Relaxed point defects in CsRbSi2Te4 (Fmm2)

Each is one defect in a periodic cell, named by the atoms that it adds and removes. Nearby atoms may have rearranged, and its site needn't be the most stable one. Unless it was free, the lattice is the bulk crystal's, which may come from another functional.

Te in place of one Rb atom (Cs6Rb5Si12Te25, charge +1), relaxed in r2SCAN:
48
Lattice="-7.2528 7.5393 0 7.2528 7.5393 0 -7.2528 0 -19.3101" pbc="T T T"
Rb -5.443 7.726 -18.905
Si -13.224 7.474 -18.204
Te -9.734 6.45 -18.121
Si -1.167 7.497 -17.998
Te -7.463 5.394 -16.684
Te -7.227 10.101 -16.625
Cs -3.53 3.676 -16.323
Te -11.645 7.246 -16.211
Cs -3.539 10.922 -15.986
Te -2.314 7.331 -15.862
Si -7.388 6.586 -14.47
Si -7.295 9.015 -14.462
Te -5.454 5.628 -13.139
Te -9.322 5.734 -13.074
Te -5.376 9.566 -12.865
Te -9.225 9.666 -12.913
Rb -2.215 7.47 -12.121
Rb 2.084 7.573 -12.051
Si -6.108 7.535 -11.501
Si -8.56 7.617 -11.491
Te -0.023 5.132 -10.221
Te -0.064 9.92 -10.205
Cs -3.629 3.703 -9.518
Te -4.817 7.387 -9.452
Cs -3.686 11.214 -9.522
Te -9.824 7.479 -9.428
Si -0.002 6.295 -8.067
Si -0.022 8.746 -8.053
Te 1.934 5.561 -6.556
Te -1.895 5.56 -6.506
Te -1.897 9.466 -6.458
Te 1.9 9.487 -6.527
Rb -2.112 0.1 -5.828
Rb -5.038 7.614 -5.729
Si -1.183 7.488 -4.964
Si 1.267 7.501 -5.038
Te -0.006 12.773 -3.976
Te 0.02 2.53 -3.837
Cs -3.63 3.747 -3.341
Cs -3.499 11.23 -3.26
Te 2.678 7.481 -3.047
Te -2.385 7.463 -2.847
Si -0.04 13.956 -1.849
Si -0.024 1.323 -1.728
Te -5.334 5.548 -0.388
Te -5.295 9.508 -0.216
Te -1.855 13.139 -0.222
Te -1.887 1.986 -0.064

Te in place of one Rb atom (Cs6Rb5Si12Te25, charge -1), relaxed in r2SCAN:
48
Lattice="-7.2528 7.5393 0 7.2528 7.5393 0 -7.2528 0 -19.3101" pbc="T T T"
Te -5.799 2.143 -19.261
Rb -5.98 7.656 -19.084
Te -9.165 6.161 -18.196
Si -1.527 7.32 -18.039
Si -13.614 7.61 -17.834
Te -7.157 5.091 -16.624
Te -7.176 10.085 -16.583
Cs -3.574 3.321 -16.339
Te -3.025 7.25 -16.116
Cs -3.618 11.214 -16.098
Te -12.841 7.636 -15.541
Si -7.217 6.411 -14.484
Si -7.173 8.864 -14.502
Te -9.143 5.639 -12.993
Te -5.29 5.558 -13.035
Te -5.238 9.493 -12.924
Te -9.061 9.564 -12.9
Rb -1.949 7.49 -12.632
Rb 2.278 7.572 -12.081
Si -5.931 7.508 -11.488
Si -8.381 7.553 -11.465
Te 0.028 9.94 -10.364
Te 0.013 5.195 -10.3
Cs -3.541 3.763 -9.651
Cs -3.603 11.264 -9.698
Te -4.593 7.476 -9.452
Te -9.655 7.506 -9.388
Si 0.014 6.373 -8.153
Si 0.05 8.827 -8.184
Te 1.998 9.551 -6.68
Te 1.939 5.614 -6.635
Te -1.877 5.683 -6.562
Te -1.825 9.619 -6.62
Rb -9.283 7.471 -5.765
Rb -4.992 7.647 -5.715
Si 1.31 7.617 -5.162
Si -1.138 7.668 -5.09
Te -0.042 2.355 -3.783
Te 0.192 12.717 -3.802
Cs -3.667 11.355 -3.18
Te 2.671 7.684 -3.14
Te -2.267 7.725 -2.951
Cs -3.394 4.048 -2.947
Si -0.213 1.181 -1.627
Si 0.075 13.83 -1.616
Te 4.917 9.18 -0.26
Te -1.812 12.813 -0.209
Te -5.217 5.835 -0.014

Te in place of one Si atom (Cs6Rb6Si11Te25, charge +2), loosely relaxed in r2SCAN:
48
Lattice="-7.2528 7.5393 0 7.2528 7.5393 0 -7.2528 0 -19.3101" pbc="T T T"
Rb -5.246 7.525 -18.872
Rb -9.33 7.692 -18.641
Si -1.562 7.367 -18.001
Te -13.272 7.518 -17.653
Te -7.194 5.25 -16.848
Te -7.159 10.13 -16.8
Cs -3.435 11.036 -16.2
Cs -3.71 3.618 -16.022
Te -2.67 7.32 -15.876
Te -11.168 7.086 -15.26
Si -7.24 6.52 -14.762
Si -7.146 8.964 -14.655
Te -9.37 5.971 -13.398
Te -5.196 9.436 -13.071
Te -5.715 5.481 -12.999
Te -8.964 9.873 -13.047
Rb -2.263 7.372 -12.06
Rb 1.93 7.616 -11.934
Si -6.138 7.574 -11.58
Si -8.542 7.838 -11.628
Te -0.092 5.092 -10.195
Te -0.157 9.992 -10.21
Te -9.85 7.559 -9.616
Cs -3.77 11.253 -9.603
Cs -3.724 3.783 -9.536
Te -4.949 7.49 -9.471
Si -0.023 6.319 -8.083
Si -0.044 8.779 -8.089
Te 1.922 5.601 -6.571
Te 1.887 9.518 -6.563
Te -1.893 5.585 -6.497
Te -1.909 9.498 -6.494
Rb -9.32 7.543 -5.931
Rb -5.044 7.548 -5.791
Si 1.265 7.551 -5.059
Si -1.192 7.542 -4.999
Te 0.106 2.377 -3.761
Te 0.156 12.66 -3.808
Cs -3.489 3.74 -3.432
Cs -3.511 11.333 -3.398
Te 2.695 7.555 -3.08
Te -2.499 7.522 -2.934
Si -0.034 1.163 -1.674
Si 0.057 13.811 -1.684
Te -5.213 5.593 -0.163
Te 5.239 9.353 -0.169
Te -1.818 12.91 -0.172
Te 1.784 2.079 -0.098

Te in place of one Si atom (Cs6Rb6Si11Te25, charge -2), loosely relaxed in r2SCAN:
48
Lattice="-7.2528 7.5393 0 7.2528 7.5393 0 -7.2528 0 -19.3101" pbc="T T T"
Te -8.484 2.132 -19.251
Rb -9.518 6.956 -18.63
Si -1.518 7.652 -17.765
Cs -3.921 3.952 -16.681
Te -7.685 9.593 -16.642
Te -7.684 4.68 -16.424
Te -3.492 7.774 -16.289
Cs -4.44 11.702 -15.882
Te 0.072 7.235 -15.778
Te -11.766 7.859 -15.71
Si -7.449 8.476 -14.497
Si -7.453 6.018 -14.413
Te -5.42 5.372 -12.959
Te -5.464 9.287 -13.037
Te -9.199 9.34 -12.845
Te -9.256 5.391 -12.712
Rb -2.202 7.523 -12.717
Rb 2.171 7.561 -12.199
Si -6.05 7.356 -11.474
Si -8.491 7.404 -11.347
Te -0.016 5.156 -10.392
Te -0.052 9.908 -10.396
Cs -3.598 3.716 -9.735
Cs -3.69 11.207 -9.691
Te -4.641 7.436 -9.478
Te -9.765 7.465 -9.268
Si 0.047 6.308 -8.23
Si 0.013 8.758 -8.243
Te -1.818 5.54 -6.651
Te 2.005 5.599 -6.726
Te -1.873 9.462 -6.67
Te 1.939 9.547 -6.733
Rb -5.003 7.506 -5.707
Rb -9.206 7.573 -5.687
Si 1.308 7.571 -5.25
Si -1.126 7.527 -5.151
Te 0.159 2.235 -3.705
Te 0.134 12.762 -3.743
Cs -3.521 11.398 -3.367
Cs -3.362 3.869 -3.279
Te 2.631 7.556 -3.212
Te -2.331 7.713 -3.043
Si -6.629 8.675 -1.495
Si 0.39 13.78 -1.473
Te -4.515 9.428 -0.493
Te 5.443 5.8 -0.175
Te 2.148 12.548 -0.208
Rb 2.001 8.874 0.002

Te in place of one Si atom (Cs6Rb6Si11Te25, charge -4), loosely relaxed in r2SCAN:
48
Lattice="-7.2528 7.5393 0 7.2528 7.5393 0 -7.2528 0 -19.3101" pbc="T T T"
Te -8.851 13.005 -19.247
Rb -5.148 6.861 -18.905
Rb -9.935 8.304 -18.91
Si -0.997 7.609 -17.582
Cs -3.875 11.365 -16.722
Te -7.338 9.565 -16.646
Te -7.289 4.89 -16.533
Cs -3.568 3.8 -16.247
Te -3.046 7.516 -16.008
Te -11.371 7.505 -15.72
Te 0.49 6.679 -15.397
Si -7.232 8.539 -14.458
Si -7.26 6.089 -14.432
Te -5.26 9.346 -12.981
Te -5.279 5.401 -12.899
Te -9.038 9.389 -12.805
Te -9.085 5.411 -12.743
Rb -2.015 7.488 -12.624
Rb 2.315 7.477 -12.311
Si -5.9 7.407 -11.459
Si -8.34 7.405 -11.366
Te 0.007 5.146 -10.362
Te 0.021 9.872 -10.41
Cs -3.548 3.664 -9.725
Cs -3.658 11.217 -9.75
Te -4.534 7.434 -9.426
Te -9.626 7.429 -9.281
Si -0.012 6.306 -8.204
Si -0.009 8.752 -8.237
Te -1.942 5.61 -6.688
Te 1.902 5.556 -6.68
Te 1.901 9.496 -6.716
Te -1.911 9.558 -6.72
Rb -5.185 7.529 -5.707
Rb -2.174 0.091 -5.622
Si 1.194 7.542 -5.186
Si -1.238 7.594 -5.201
Te 0.021 2.368 -3.911
Te -0.15 12.906 -3.772
Cs -3.692 3.861 -3.419
Te -2.519 7.491 -3.14
Te 2.426 7.743 -3.102
Cs -3.665 11.409 -3.123
Si -0.143 1.44 -1.533
Si 0.159 14.059 -1.516
Te -4.918 5.801 -0.571
Te 4.825 9.444 -0.587
Te 1.568 2.73 -0.175

Te in place of one Si atom (Cs6Rb6Si11Te25, charge +1, atomic moments summing to 0.6 μB), loosely relaxed in r2SCAN:
48
Lattice="-7.2528 7.5393 0 7.2528 7.5393 0 -7.2528 0 -19.3101" pbc="T T T"
Rb -5.244 7.581 -18.861
Rb -9.43 7.668 -18.626
Si -1.486 7.428 -17.937
Te -13.376 7.698 -17.443
Te -7.226 5.274 -16.851
Te -7.258 10.126 -16.79
Cs -3.551 11.128 -16.386
Cs -3.78 3.612 -16.028
Te -2.805 7.37 -15.91
Te -11.19 7.111 -15.174
Si -7.258 6.527 -14.758
Si -7.177 8.97 -14.649
Te -9.362 5.965 -13.363
Te -5.2 9.471 -13.098
Te -5.691 5.516 -13.011
Te -8.976 9.879 -13.015
Rb -2.246 7.374 -12.189
Rb 1.964 7.613 -11.865
Si -6.111 7.608 -11.593
Si -8.52 7.838 -11.617
Te -0.118 5.1 -10.235
Te -0.171 9.984 -10.244
Cs -3.75 3.799 -9.573
Te -9.788 7.589 -9.567
Cs -3.769 11.283 -9.646
Te -4.893 7.528 -9.492
Si -0.047 6.311 -8.11
Si -0.071 8.773 -8.116
Te 1.905 5.589 -6.607
Te 1.875 9.506 -6.613
Te -1.915 5.578 -6.528
Te -1.935 9.501 -6.526
Rb -9.33 7.54 -5.843
Rb -5.057 7.513 -5.767
Si 1.243 7.544 -5.101
Si -1.207 7.543 -5.038
Te 0.108 12.673 -3.816
Te 0.151 2.31 -3.732
Cs -3.519 3.712 -3.422
Cs -3.486 11.312 -3.251
Te 2.631 7.538 -3.098
Te -2.483 7.496 -2.966
Si 0.064 1.066 -1.64
Si 0.229 13.719 -1.611
Te -4.989 5.42 -0.349
Te 5.271 9.305 -0.241
Te -1.658 12.899 -0.053
Te 1.824 2.047 -0.038

Te in place of one Si atom (Cs6Rb6Si11Te25, charge -1, atomic moments summing to 0.6 μB), loosely relaxed in r2SCAN:
48
Lattice="-7.2528 7.5393 0 7.2528 7.5393 0 -7.2528 0 -19.3101" pbc="T T T"
Te -8.467 2.127 -19.295
Te -8.932 13.306 -19.268
Rb -5.127 8.831 -19.241
Rb -9.145 6.636 -18.968
Si -1.456 7.745 -17.686
Te -7.827 9.416 -16.752
Cs -3.877 4.208 -16.486
Te -7.723 4.556 -16.4
Te -11.497 8.05 -16.315
Te -3.371 7.978 -16.147
Cs -4.543 11.789 -15.876
Te 0.277 7.573 -15.793
Si -7.559 8.403 -14.552
Si -7.57 5.957 -14.433
Te -5.558 9.238 -13.15
Te -5.569 5.337 -12.944
Te -9.328 9.335 -12.946
Te -9.417 5.409 -12.763
Rb -2.262 7.579 -12.537
Rb 2.063 7.62 -12.343
Si -6.176 7.37 -11.519
Si -8.622 7.429 -11.396
Te -0.008 5.205 -10.414
Te -0.039 9.936 -10.371
Cs -3.614 3.757 -9.738
Cs -3.704 11.248 -9.659
Te -4.751 7.503 -9.537
Te -9.869 7.53 -9.307
Si 0.062 6.324 -8.236
Si 0.022 8.775 -8.226
Te -1.832 5.559 -6.681
Te 1.98 5.588 -6.688
Te -1.878 9.483 -6.665
Te 1.941 9.54 -6.688
Rb -5.007 7.465 -5.768
Rb -9.214 7.579 -5.66
Si -1.144 7.533 -5.186
Si 1.292 7.557 -5.223
Te 0.104 12.759 -3.694
Te 0.385 2.226 -3.573
Cs -3.38 3.762 -3.408
Te 2.595 7.509 -3.169
Te -2.377 7.598 -3.101
Cs -3.402 11.384 -3.069
Si -6.601 8.583 -1.396
Si 0.443 13.699 -1.415
Te -4.506 9.241 -0.156
Te 2.254 12.48 -0.235

Te in place of one Si atom (Cs6Rb6Si11Te25, charge -3, atomic moments summing to 0.5 μB), loosely relaxed in r2SCAN:
48
Lattice="-7.2528 7.5393 0 7.2528 7.5393 0 -7.2528 0 -19.3101" pbc="T T T"
Te -8.86 13.006 -19.301
Rb -5.276 6.81 -18.95
Rb -9.801 8.09 -18.852
Si -1.345 7.61 -17.777
Te -7.357 4.968 -16.555
Te -7.325 9.659 -16.641
Cs -3.902 11.437 -16.617
Cs -3.661 3.748 -16.183
Te -3.217 7.563 -16.091
Te -11.427 7.551 -15.673
Te 0.319 7.4 -15.575
Si -7.22 8.587 -14.47
Si -7.261 6.138 -14.441
Te -5.254 9.366 -12.981
Te -5.284 5.423 -12.919
Te -9.086 5.445 -12.765
Te -9.021 9.419 -12.815
Rb -2.026 7.501 -12.636
Rb 2.288 7.516 -12.265
Si -5.899 7.425 -11.458
Si -8.339 7.434 -11.372
Te 0.014 5.164 -10.38
Te 0.021 9.904 -10.382
Cs -3.543 3.685 -9.724
Cs -3.629 11.239 -9.74
Te -4.529 7.441 -9.432
Te -9.637 7.462 -9.296
Si -0.002 6.314 -8.218
Si 0.002 8.763 -8.222
Te -1.931 5.605 -6.699
Te 1.911 5.551 -6.69
Te -1.898 9.541 -6.682
Te 1.926 9.485 -6.694
Rb -5.17 7.541 -5.726
Rb 5.091 7.55 -5.66
Si 1.205 7.521 -5.199
Si -1.231 7.56 -5.187
Te -0.026 2.337 -3.853
Te -0.093 12.855 -3.765
Cs -3.692 3.743 -3.375
Te -2.515 7.413 -3.13
Te 2.447 7.607 -3.119
Cs -3.651 11.315 -3.139
Si 0.034 1.358 -1.526
Si 0.259 13.978 -1.528
Te -4.868 5.659 -0.539
Te 5.044 9.381 -0.362
Te 1.744 2.572 -0.155
